Relaxed structures: amorphous SiO2/HfO2 with an oxide layer of 75% Ce and 25% Y

Each slab has the added oxide between SiO2 below and HfO2 above. Learned potentials melted, quenched and relaxed it. DFT then relaxed only its middle, for up to 12 steps.

A slab (Ce6Hf24O111Si24Y2), relaxed in r2SCAN:
167
Lattice="10.5 0 0 0 10.5 0 0 0 30" pbc="T T F"
O 8.393 4.509 5.507
O 8.244 7.063 5.496
O 7.973 9.884 5.581
O 0.347 5.81 5.718
O 7.394 2.097 5.849
O 5.726 4.216 5.981
O 3.001 4.612 6.011
Si 9.213 5.822 6.033
O 9.852 1.128 6.185
Si 7.237 3.66 6.285
Si 8.273 8.459 6.338
Si 8.248 0.815 6.357
O 0.649 3.451 6.428
Si 1.443 4.853 6.521
O 4.195 2.248 6.618
Si 4.308 3.884 6.705
O 9.821 8.393 6.775
Si 0.405 1.994 7.065
O 1.873 1.411 7.316
O 1.326 9.439 7.585
Si 3.43 1.327 7.705
O 9.158 5.789 7.66
O 7.431 8.527 7.753
O 3.8 10.243 7.81
O 7.784 0.582 7.911
O 7.485 3.846 7.898
O 1.698 5.361 8.052
Si 0.031 8.687 8.177
O 4.382 4.26 8.309
O 3.086 7.684 8.372
Si 2.68 9.255 8.432
O 10.147 2.132 8.46
Si 8.338 4.94 8.756
Si 7.905 9.722 8.792
Si 1.965 6.646 8.991
O 0.535 7.417 9.048
O 9.495 9.501 9.121
O 3.798 1.893 9.177
Si 4.406 3.309 9.637
O 7.35 5.821 9.675
O 9.385 4.286 9.777
Si 10.021 2.796 9.938
O 2.39 9.601 9.999
O 7.047 9.721 10.109
O 5.788 3.062 10.414
O 0.983 3.267 10.522
O 2.463 6.333 10.5
O 3.389 3.737 10.817
O 5.107 5.787 10.992
O 9.277 1.966 11.051
Si 6.746 5.887 11.177
Si 1.907 10.215 11.405
O 2.408 1.242 11.467
Si 2.232 2.809 11.47
Si 3.775 6.524 11.522
O 0.341 9.96 11.649
O 4.341 8.018 11.776
Si 6.136 3.115 12.012
O 7.081 4.495 12.044
O 7.327 7.109 12.014
Y 6.951 9.314 12.139
O 6.948 1.782 12.431
Ce 0.833 5.211 12.39
O 2.502 9.521 12.736
O 5.036 10.248 12.801
O 1.922 3.503 12.893
O 9.67 4.048 12.934
O 3.026 5.995 12.852
Si 4.008 9.041 13.033
O 8.639 10.365 12.981
Hf 8.922 2.099 13.063
O 5.023 3.223 13.183
Si 10.23 10.188 13.159
O 0.102 1.172 13.677
O 10.475 6.384 13.914
O 0.163 8.977 14.13
Ce 8.197 5.294 14.289
O 6.245 5.986 14.41
Y 5.699 1.239 14.477
O 4.029 8.329 14.462
Ce 4.241 5.001 14.62
O 7.822 2.889 14.671
O 6.598 9.685 14.825
Si 10.158 7.669 14.956
O 8.55 7.468 15.077
O 3.725 0.882 15.527
O 3.299 3.711 15.755
Ce 6.137 8.017 15.861
Ce 2.573 9.647 16.088
O 0.551 7.503 16.269
O 5.82 2.324 16.444
O 8.565 4.845 16.358
O 4.634 6.193 16.355
O 0.071 10.287 16.637
O 9.626 2.295 16.771
Hf 7.722 3.062 16.928
O 4.517 9.099 16.896
Hf 3.857 2.286 17.133
Si 0.216 1.282 17.329
O 1.823 1.663 17.356
Ce 10.074 5.855 17.944
O 8.899 7.865 18.037
O 6.507 4.386 18.051
O 2.023 9.397 18.077
Hf 4.913 5.682 18.333
O 6.248 7.51 18.282
O 6.6 10.471 18.441
O 3.977 0.82 18.547
O 3.623 3.969 18.534
Hf 10.38 9.162 18.454
O 0.086 0.787 18.899
O 8.066 2.48 18.926
O 0.772 4.465 18.939
O 3.741 7.271 18.9
Hf 4.992 9.27 18.892
O 0.727 7.342 19.045
O 8.488 5.649 19.426
Hf 2.215 0.533 19.545
Hf 7.725 7.7 19.76
Hf 7.395 0.822 19.938
Hf 7.148 4.106 20.032
O 8.836 9.55 20.018
Hf 2.32 4.077 20.11
O 5.396 5.417 20.216
Hf 2.393 7.819 20.175
O 3.513 9.52 20.246
O 6.002 2.324 20.316
O 0.983 9.456 20.355
O 1.788 2.221 20.543
O 6.187 8.966 20.591
O 1.946 5.967 20.926
O 7.165 6.544 21.403
O 9.438 7.553 21.502
O 8.778 3.501 21.628
O 3.737 4.003 21.852
Hf 10.162 9.533 21.926
O 3.755 0.623 22.012
O 6.368 0.621 21.961
O 9.075 0.726 21.99
O 6.266 4.068 21.971
O 3.805 7.473 21.976
O 0.983 4.096 22.195
Hf 0.314 6.092 22.178
Hf 5.245 2.349 22.348
Hf 5.351 5.883 22.378
O 1.055 0.437 22.519
Hf 10.413 2.294 22.455
O 1.077 8.04 22.725
Hf 5.152 9.562 22.69
Hf 7.926 7.304 23.049
O 5.95 7.831 23.179
Hf 7.837 3.996 23.373
O 9.23 5.729 23.385
Hf 7.705 0.683 23.526
Hf 2.531 4.098 23.497
O 8.665 9.204 23.488
Hf 2.771 7.445 23.634
Hf 2.631 0.819 23.658
O 3.878 2.42 23.888
O 6.599 2.435 23.856
O 3.956 5.711 23.897
O 6.8 5.67 23.875
O 1.502 5.854 23.939
O 9.074 2.353 24.007
O 1.4 2.428 24.06
O 3.332 9.4 24.083
O 6.089 10.24 24.265

A slab (Ce6Hf24O111Si24Y2), relaxed in r2SCAN:
167
Lattice="10.5 0 0 0 10.5 0 0 0 29" pbc="T T F"
O 4.413 2.258 5.042
O 3.94 5.146 5.092
O 2.058 3.404 5.23
O 4.41 7.723 5.346
O 5.436 10.142 5.433
O 2.868 0.084 5.502
O 1.858 6.798 5.501
O 9.622 7.086 5.55
Si 3.628 3.621 5.575
O 0.536 1.276 5.739
O 7.02 7.79 5.707
Si 4.308 0.776 5.79
Si 3.434 6.524 5.827
O 0.703 9.109 5.92
Si 5.616 8.594 5.997
O 10.113 3.799 6.071
Si 0.883 2.815 6.16
O 7.891 5.193 6.18
Si 0.564 7.515 6.178
Si 1.424 10.497 6.239
Si 8.194 6.815 6.301
Si 8.693 3.921 6.844
O 8.135 2.381 6.892
O 3.928 3.719 7.164
O 4.317 1.161 7.382
O 3.536 6.479 7.437
O 5.439 8.671 7.613
O 1.507 2.741 7.676
O 0.491 7.145 7.774
O 1.609 0.13 7.861
O 6.822 0.281 7.91
O 8.406 7.182 7.882
Si 4.563 2.6 8.119
Si 7.302 1.797 8.176
O 6.127 2.892 8.217
O 8.848 4.271 8.405
Si 1.221 1.483 8.663
Si 9.74 7.282 8.82
Si 6.03 9.64 8.764
O 10.128 1.512 8.865
Si 3.739 6.478 9.037
O 5.375 6.249 9.248
O 4.092 2.755 9.644
O 9.779 8.712 9.575
O 7.797 1.797 9.719
O 3.047 5.117 9.68
O 7.03 8.844 9.752
O 4.837 10.148 9.775
Si 9.006 4.667 9.945
O 9.868 6.064 9.932
O 3.119 7.59 9.999
O 1.851 1.487 10.128
Si 9.319 1.785 10.233
O 7.542 5.039 10.486
Si 3.833 4.057 10.58
Si 6.142 5.801 10.597
O 9.613 3.344 10.732
Si 9.802 9.348 11.093
O 9.586 0.491 11.167
O 5.143 4.7 11.292
Si 7.003 8.577 11.36
Si 4.594 10.099 11.397
Si 2.498 1.831 11.55
O 6.351 7.087 11.575
O 2.829 3.437 11.697
O 3.901 1.033 11.786
O 0.675 8.915 11.756
O 8.517 8.698 11.888
O 6.074 9.74 12.022
Ce 2.182 7.338 12.104
O 3.622 9.106 12.219
O 1.554 1.582 12.812
O 3.373 5.825 13.185
O 0.83 5.536 13.42
O 4.759 3.43 14.007
O 1.919 8.43 14.008
Ce 2.584 10.484 14.067
Ce 2.277 3.928 14.2
O 8.7 5.627 14.289
O 4.734 0.406 14.433
Ce 5.372 5.592 14.378
O 6.534 7.441 14.362
Si 10.239 5.625 14.639
O 2.745 1.944 15.213
Ce 5.317 8.929 15.315
O 10.427 7.048 15.48
O 4.206 7.116 15.468
Ce 4.843 2.23 15.677
O 0.306 4.473 15.693
Y 8.219 7.17 15.81
O 3.41 4.553 15.9
O 6.623 5.068 16.012
Y 2.079 7.439 15.962
O 7.185 9.407 16.108
O 3.117 9.547 16.064
O 5.043 0.724 17.614
O 5.166 3.326 17.657
O 8.654 3.418 17.733
O 8.633 5.939 17.7
O 1.767 5.966 17.733
O 1.684 3.412 17.828
O 8.836 8.539 17.808
O 1.516 8.57 17.808
O 5.19 8.71 17.8
O 1.595 0.578 17.949
O 8.743 0.572 17.935
Hf 10.431 4.481 17.902
Hf 6.915 4.628 18.022
O 5.118 5.861 18.023
Hf 3.407 4.603 18.075
Hf 7.065 9.762 18.118
Hf 3.35 9.851 18.12
Hf 10.416 9.824 18.374
Hf 5.168 1.959 19.322
Hf 8.641 2.044 19.322
Hf 1.672 2.032 19.354
Hf 1.645 7.173 19.393
Hf 8.72 7.152 19.374
Hf 5.163 7.275 19.378
O 3.47 3.119 19.538
O 6.87 3.109 19.501
O 10.397 3.11 19.492
O 6.985 8.32 19.54
O 3.376 8.353 19.515
O 6.836 0.575 19.744
O 10.429 5.788 19.664
O 3.465 0.589 19.784
O 3.316 5.828 19.825
O 7.01 5.815 19.778
O 10.424 8.371 19.782
O 10.413 0.622 19.889
O 1.661 1.723 21.475
O 5.163 1.721 21.473
O 8.663 1.721 21.473
O 1.662 6.974 21.482
O 5.161 6.972 21.477
O 8.667 6.97 21.48
O 1.664 4.448 21.675
O 5.163 4.447 21.673
O 8.666 4.446 21.672
O 1.664 9.696 21.672
O 5.165 9.695 21.669
O 8.668 9.694 21.672
Hf 3.414 0.31 21.957
Hf 6.917 0.308 21.957
Hf 10.415 0.31 21.959
Hf 3.414 5.562 21.965
Hf 6.915 5.559 21.963
Hf 10.414 5.562 21.966
Hf 1.663 2.974 23.061
Hf 5.163 2.972 23.058
Hf 8.664 2.972 23.059
Hf 1.664 8.226 23.065
Hf 5.165 8.225 23.061
Hf 8.666 8.224 23.063
O 3.416 1.679 23.428
O 6.914 1.68 23.426
O 10.411 1.678 23.431
O 3.42 6.93 23.437
O 6.912 6.931 23.432
O 10.412 6.929 23.441
O 3.413 4.12 23.488
O 6.914 4.12 23.486
O 10.414 4.119 23.488
O 3.414 9.372 23.485
O 6.916 9.372 23.484
O 10.417 9.371 23.488

A slab (Ce6Hf24O111Si24Y2), relaxed in r2SCAN:
167
Lattice="10.5 0 0 0 10.5 0 0 0 30" pbc="T T F"
O 0.461 9.756 5.46
O 0.655 1.933 5.566
O 9.621 7.134 5.655
O 3.019 0.403 5.893
O 9.746 4.379 5.96
Si 1.363 0.512 6.07
O 8.379 9.39 6.144
Si 9.87 8.713 6.154
Si 10.28 2.947 6.551
Si 9.252 5.818 6.603
O 5.738 10.232 6.573
O 7.651 5.815 7.009
O 3.642 8.702 7.011
Si 4.124 10.233 6.95
O 8.962 2.128 7.088
O 4.944 6.432 7.087
Si 7.14 9.61 7.201
O 2.16 6.698 7.55
O 0.056 8.493 7.607
O 1.25 0.537 7.686
Si 3.674 7.267 7.722
Si 6.43 6.566 7.801
O 0.745 3.134 7.866
O 6.796 8.162 7.864
O 10.139 5.967 7.96
Si 0.728 7.141 8.202
O 7.773 0.113 8.314
O 4.055 0.388 8.444
Si 8.644 1.46 8.54
Si 0.999 1.764 8.723
O 7.696 2.615 9.112
O 6.143 5.999 9.323
O 3.961 7.389 9.317
O 10.039 1.351 9.38
Si 3.233 0.4 9.84
O 2.187 1.687 9.81
O 0.879 7.609 9.778
Si 5.068 6.709 10.329
O 2.412 9.614 10.342
Si 7.395 3.234 10.538
O 5.805 2.989 10.713
O 8.036 4.626 10.938
Si 1.321 8.571 11.014
O 4.232 0.763 11.062
O 4.356 5.474 11.129
O 5.755 7.765 11.29
O 8.915 7.837 11.505
O 8.145 2.247 11.633
Si 5.013 2.021 11.712
O 0.426 9.677 11.931
O 0.409 5.461 12.009
O 0.459 2.717 12.129
O 3.767 3.01 12.152
O 1.945 7.597 12.156
Si 4.074 4.62 12.449
Ce 7.5 7.98 12.637
Ce 9.349 4.219 12.666
O 8.379 10.44 12.743
O 6.02 1.364 12.799
Si 7.654 1.402 12.947
Ce 1.782 1.517 12.875
Si 1.504 6.223 12.9
O 2.795 5.248 13.189
Si 9.906 9.922 13.242
O 5.364 4.428 13.42
O 7.739 5.687 13.616
O 5.475 6.887 13.976
O 0.078 0.643 14.081
O 8.19 2.245 14.183
Si 6.275 5.493 14.246
O 9.571 8.689 14.196
O 0.834 6.416 14.376
O 2.755 2.095 14.54
O 6.243 9.287 14.508
O 3.508 8.699 14.64
O 10.35 3.934 14.747
Si 5.01 8.223 14.8
Si 0.405 5.279 15.48
O 6.274 5.122 15.812
Y 9.583 2.083 15.971
O 5.337 2.75 16.347
O 1.729 4.872 16.343
O 9.717 5.933 16.378
O 5.224 7.947 16.404
Ce 3.107 2.995 16.463
Ce 10.052 8.473 16.5
Hf 6.681 9.567 16.558
Si 6.498 3.764 16.723
O 8.036 8.099 16.67
O 8.354 0.318 16.845
O 8.109 3.583 16.82
Y 3.113 8.861 16.811
O 1.205 10.094 16.766
O 1.23 2.169 16.904
O 1.402 7.467 17.021
O 4.795 10.459 17.086
Hf 8.5 5.482 18.134
O 6.286 4.35 18.257
Hf 1.266 0.76 18.424
O 3.375 4.516 18.451
O 10.236 4.454 18.466
Ce 1.425 5.858 18.466
O 9.917 1.836 18.608
O 3.243 1.869 18.565
O 3.508 7.219 18.614
O 6.718 9.645 18.628
O 9.783 7.047 18.669
O 6.771 6.757 18.823
O 6.621 1.685 18.86
Hf 4.887 0.512 19.008
Hf 4.974 5.805 19.034
O 10.277 9.816 18.955
O 2.778 9.884 19.045
Hf 8.385 0.503 19.05
O 8.295 4.349 19.933
Hf 10.16 3.231 20.125
Hf 3.14 3.213 20.176
Hf 6.651 3.177 20.217
Hf 6.729 8.293 20.216
O 1.452 4.382 20.314
Hf 9.945 8.281 20.256
Hf 3.282 8.381 20.259
O 4.969 9.546 20.402
O 1.361 1.82 20.509
O 4.948 4.384 20.473
O 1.391 7.467 20.544
O 8.325 9.6 20.517
O 4.803 1.854 20.687
O 8.413 1.884 20.7
O 4.917 7.048 20.709
O 8.372 7.111 20.805
O 3.134 3.027 22.347
O 6.635 3.028 22.348
O 10.136 3.025 22.35
O 3.137 8.277 22.345
O 6.639 8.278 22.344
O 10.139 8.278 22.343
O 3.136 0.5 22.54
O 6.638 0.502 22.542
O 10.136 0.498 22.544
O 6.634 5.75 22.542
O 10.133 5.75 22.544
O 3.137 5.75 22.543
Hf 1.385 1.614 22.831
Hf 4.887 1.614 22.829
Hf 8.388 1.615 22.833
Hf 1.385 6.864 22.828
Hf 4.886 6.865 22.829
Hf 8.384 6.864 22.83
Hf 3.135 4.277 23.932
Hf 6.633 4.277 23.932
Hf 10.135 4.278 23.934
Hf 3.136 9.528 23.929
Hf 6.637 9.528 23.929
Hf 10.136 9.525 23.931
O 1.386 2.982 24.304
O 4.885 2.981 24.302
O 8.387 2.983 24.305
O 1.385 8.232 24.299
O 4.888 8.233 24.3
O 8.386 8.233 24.301
O 1.387 0.173 24.357
O 4.885 0.174 24.354
O 8.385 0.174 24.359
O 1.385 5.423 24.355
O 4.885 5.424 24.356
O 8.382 5.423 24.358

A slab (Ce6Hf24O111Si24Y2), relaxed in r2SCAN:
167
Lattice="10.5 0 0 0 10.5 0 0 0 30" pbc="T T F"
O 3.448 8.718 5.422
O 0.634 7.739 5.577
O 6.03 9.548 5.552
O 8.596 8.468 5.911
O 4.009 0.845 6.019
Si 2.166 7.961 6.148
Si 4.506 9.771 6.134
O 7.993 0.663 6.184
O 9.42 3.087 6.302
Si 7.485 9.611 6.325
O 9.349 5.873 6.394
O 2.666 6.396 6.374
O 3.148 3.468 6.486
Si 9.773 7.464 6.467
O 10.472 0.589 6.568
Si 9.185 1.55 6.862
Si 3.411 1.947 7.081
Si 9.834 4.478 7.107
Si 2.521 4.906 7.082
O 0.948 4.583 7.256
O 1.863 9.152 7.263
Si 1.078 0.036 7.624
O 2.069 1.305 7.739
O 4.611 9.432 7.731
O 7.209 9.273 7.888
O 10.144 7.732 8.043
O 4.399 2.02 8.379
O 3.348 5.159 8.44
O 8.902 1.745 8.462
O 9.188 4.302 8.596
Si 5.838 8.989 8.686
O 0.243 10.16 8.964
O 5.93 4.976 9.062
O 5.655 7.423 9.074
Si 4.667 5.949 9.201
Si 10.429 8.603 9.359
Si 9.013 2.948 9.53
O 2.22 2.807 9.631
Si 3.734 2.255 9.865
O 9.044 8.283 10.134
O 5.872 9.804 10.077
O 7.731 3.215 10.414
O 1.114 8.123 10.354
O 10.277 3.055 10.517
Ce 7.406 5.376 10.559
O 4.091 6.02 10.728
O 3.597 0.912 10.761
Si 1.314 3.088 10.943
O 4.343 3.405 10.887
O 1.927 4.501 11.481
Si 3.546 4.737 11.602
Si 6.314 10.097 11.627
Si 8.737 8.642 11.682
O 7.948 10.024 11.688
Si 1.222 8.519 11.949
O 1.505 1.9 12.01
O 5.979 1.089 12.099
Si 2.724 0.82 12.16
O 6.685 4.766 12.205
O 7.805 7.382 12.164
O 2.105 9.838 12.151
O 10.158 8.819 12.44
O 5.782 8.917 12.623
O 1.775 7.277 12.779
Ce 5.797 2.919 13.106
O 4.061 4.645 13.098
O 3.541 1.276 13.467
Si 6.73 7.843 13.47
O 6.077 6.591 14.125
O 9.024 0.885 14.399
Si 1.929 7.448 14.429
O 7.758 8.636 14.418
O 7.374 2.931 14.823
O 1.167 8.855 14.78
O 3.445 7.402 14.859
O 4.837 3.09 15.013
Ce 9.619 9.432 15.142
Y 4.504 5.594 15.196
O 1.096 6.282 15.197
Hf 3.229 1.736 15.495
Si 8.552 1.972 15.46
O 2.636 0.062 16.115
O 1.814 2.919 16.134
O 9.73 2.818 16.178
O 10.285 0.178 16.711
Hf 6.111 2.821 16.734
O 7.694 1.433 16.773
O 5.772 4.731 16.889
O 3.102 5.328 17.03
O 4.489 1.716 17.058
Si 0.538 3.16 17.069
O 10.481 8.057 17.069
Hf 1.367 6.337 17.169
Hf 1.509 9.59 17.368
O 0.21 4.667 17.575
O 2.571 7.888 17.813
O 0.627 2.399 18.547
Ce 9.151 1.13 18.7
Ce 4.405 4.848 18.76
O 7.938 9.846 18.797
O 5.855 2.887 18.873
O 8.444 3.211 18.998
O 8.131 6.294 18.999
O 5.483 6.821 18.998
O 2.706 10.134 18.95
O 0.331 6.502 19.139
Ce 9.278 8.182 19.09
O 0.207 9.927 19.073
O 5.287 9.849 19.203
Y 4.17 1.309 19.321
Hf 4.033 8.257 19.409
O 3.013 3.31 19.502
Hf 9.41 4.861 19.471
O 3.098 6.207 19.825
O 7.913 1.194 20.567
Hf 1.464 2.766 20.627
Hf 6.918 3.007 20.634
Hf 6.72 6.503 20.627
Hf 6.716 9.971 20.595
Hf 1.466 10.087 20.681
Hf 1.486 6.708 20.765
O 7.856 8.226 20.804
O 2.649 8.417 20.887
O 2.652 1.208 20.984
O 0.109 1.271 21.028
O 0.424 4.664 20.964
O 5.5 4.728 20.967
O 8.071 4.763 21
O 5.496 1.301 21.117
O 5.341 8.17 21.149
O 0.134 8.27 21.111
O 1.315 2.996 22.764
O 6.565 2.986 22.765
O 1.317 6.484 22.759
O 6.566 6.488 22.762
O 1.317 9.987 22.764
O 6.568 9.982 22.765
O 4.04 2.986 22.958
O 9.288 2.99 22.956
O 4.042 6.485 22.955
O 9.291 6.488 22.952
O 4.041 9.985 22.956
O 9.293 9.991 22.958
Hf 5.156 1.235 23.249
Hf 10.405 1.241 23.248
Hf 5.157 4.737 23.248
Hf 10.408 4.739 23.246
Hf 5.16 8.235 23.248
Hf 10.408 8.237 23.243
Hf 2.571 2.987 24.347
Hf 7.822 2.988 24.348
Hf 2.572 6.485 24.344
Hf 7.825 6.486 24.346
Hf 2.573 9.984 24.346
Hf 7.823 9.986 24.347
O 1.279 1.243 24.718
O 6.528 1.236 24.718
O 1.28 4.743 24.721
O 6.531 4.74 24.718
O 1.281 8.236 24.715
O 6.532 8.237 24.722
O 3.719 1.234 24.771
O 8.969 1.239 24.773
O 3.722 4.736 24.772
O 8.972 4.738 24.771
O 3.721 8.235 24.772
O 8.973 8.236 24.768

A slab (Ce6Hf24O111Si24Y2), relaxed in r2SCAN:
167
Lattice="10.5 0 0 0 10.5 0 0 0 30" pbc="T T F"
O 0.962 0.732 5.539
O 6.463 9.793 5.486
O 8.982 10.395 5.546
O 8.366 7.775 5.723
O 3.79 0.089 5.767
O 9.45 2.54 5.787
O 7.145 3.904 5.866
Si 9.97 1.032 6.147
O 9.337 5.275 6.096
Si 7.912 9.303 6.064
O 4.889 5.607 6.17
O 4.597 8.189 6.214
Si 5.062 9.721 6.324
Si 2.286 0.317 6.403
O 4.737 3.018 6.41
Si 8.681 3.822 6.434
Si 5.747 4.28 6.601
Si 9.066 6.73 6.778
Si 4.341 6.861 7.075
O 0.046 7.358 7.108
O 1.889 9.407 7.115
O 2.49 1.681 7.277
O 2.732 6.909 7.42
Si 3.699 2.698 7.599
Si 1.471 7.931 7.672
O 7.829 9.237 7.698
O 9.979 0.842 7.763
O 5.452 10.163 7.863
O 8.011 6.479 8.038
O 8.748 3.639 8.054
O 3.157 4.156 8.14
O 6.177 4.528 8.152
O 5.326 6.929 8.384
O 4.516 2.015 8.818
O 0.675 4.201 8.778
Si 6.609 5.971 8.759
Si 6.807 9.943 8.753
O 7.67 0.789 9.137
Si 9.303 0.819 9.225
Si 9.736 3.683 9.331
O 1.187 8.187 9.253
Si 2.177 4.358 9.406
O 9.768 2.186 9.97
O 9.851 9.986 9.955
O 2.263 5.768 10.115
O 9.31 7.348 10.197
O 6.52 9.237 10.173
O 6.958 6.031 10.326
Si 10.448 8.515 10.252
Si 4.204 2.429 10.393
O 2.763 3.201 10.434
O 9.227 4.705 10.477
Si 8.512 6.1 10.866
O 5.571 3.107 11.087
O 4.186 1.304 11.621
O 0.575 8.376 11.736
Si 6.847 9.643 11.729
Ce 2.542 6.863 11.918
O 6.692 0.721 12.028
Si 5.62 1.911 12.247
O 8.306 9.206 12.198
O 4.314 6.069 12.328
O 8.323 6.308 12.457
O 5.805 8.727 12.611
O 3.146 8.824 12.623
O 0.865 6.076 13.332
Y 6.163 6.399 13.371
Ce 9.63 8.076 13.395
Si 4.441 8.986 13.523
O 5.868 2.515 13.726
O 4.599 10.407 14.264
O 10.349 9.914 14.389
O 4.517 7.718 14.585
Si 0.55 5.603 14.841
O 7.646 7.68 14.79
O 6.034 4.897 14.863
O 10.225 4.184 14.989
Si 6.178 3.331 15.14
O 10.148 6.87 15.366
O 7.749 3.112 15.635
O 1.915 5.527 15.741
Ce 0.494 0.188 16.1
O 2.369 9.402 16.141
Ce 4.08 0.467 16.229
O 2.333 1.712 16.17
O 5.071 2.685 16.216
Si 9.186 3.684 16.184
Ce 3.343 7.439 16.475
Ce 8.327 7.263 16.623
Y 2.861 3.814 16.775
O 9.907 2.397 16.935
O 9.758 9.047 17.049
O 4.875 9.063 17.032
O 9.049 5.099 17.053
O 4.274 5.613 17.113
O 1.187 4.003 18.519
O 0.995 0.284 18.553
O 6.314 7.281 18.646
O 3.762 0.472 18.717
O 1.006 7.278 18.709
O 6.243 0.416 18.796
O 3.75 3.664 18.805
O 6.252 3.847 18.832
O 8.997 7.258 18.817
O 9.029 0.367 18.888
O 3.731 7.453 18.851
Hf 10.214 2.048 19.036
Hf 5.072 5.583 19.037
O 9.153 3.782 19.121
Hf 10.305 5.526 19.093
Hf 5.101 9.119 19.078
Hf 10.272 9.071 19.051
Hf 5.159 2.118 19.256
Hf 2.405 0.344 20.247
Hf 7.667 0.34 20.348
Hf 2.379 3.842 20.307
Hf 2.34 7.34 20.317
Hf 7.626 7.31 20.349
O 1.272 2.098 20.387
Hf 7.637 3.866 20.392
O 1.29 9.118 20.483
O 6.545 9.058 20.52
O 1.234 5.55 20.581
O 6.51 5.619 20.591
O 6.534 2.103 20.688
O 3.781 5.558 20.676
O 9.056 9.05 20.745
O 3.804 9.179 20.735
O 9.049 2.011 20.813
O 3.803 2.069 20.803
O 9.057 5.645 20.785
O 7.894 0.344 22.44
O 7.894 3.84 22.44
O 7.897 7.338 22.438
O 2.641 0.339 22.454
O 2.642 3.828 22.461
O 2.644 7.326 22.454
O 5.165 0.34 22.638
O 10.419 0.34 22.65
O 5.167 3.838 22.644
O 5.168 7.337 22.634
O 10.422 7.341 22.645
O 10.42 3.838 22.653
Hf 4.047 2.088 22.94
Hf 9.304 2.09 22.932
Hf 4.05 5.586 22.939
Hf 9.305 5.59 22.928
Hf 4.051 9.087 22.931
Hf 9.306 9.09 22.929
Hf 1.387 0.336 24.041
Hf 6.635 0.341 24.023
Hf 1.385 3.835 24.045
Hf 6.639 3.841 24.025
Hf 1.387 7.336 24.039
Hf 6.638 7.34 24.02
O 2.678 2.081 24.418
O 7.926 2.094 24.397
O 2.677 5.585 24.413
O 7.926 5.594 24.392
O 2.678 9.082 24.402
O 7.926 9.091 24.39
O 0.235 2.088 24.469
O 5.486 2.09 24.459
O 0.234 5.591 24.465
O 5.487 5.593 24.459
O 0.236 9.088 24.466
O 5.487 9.09 24.453
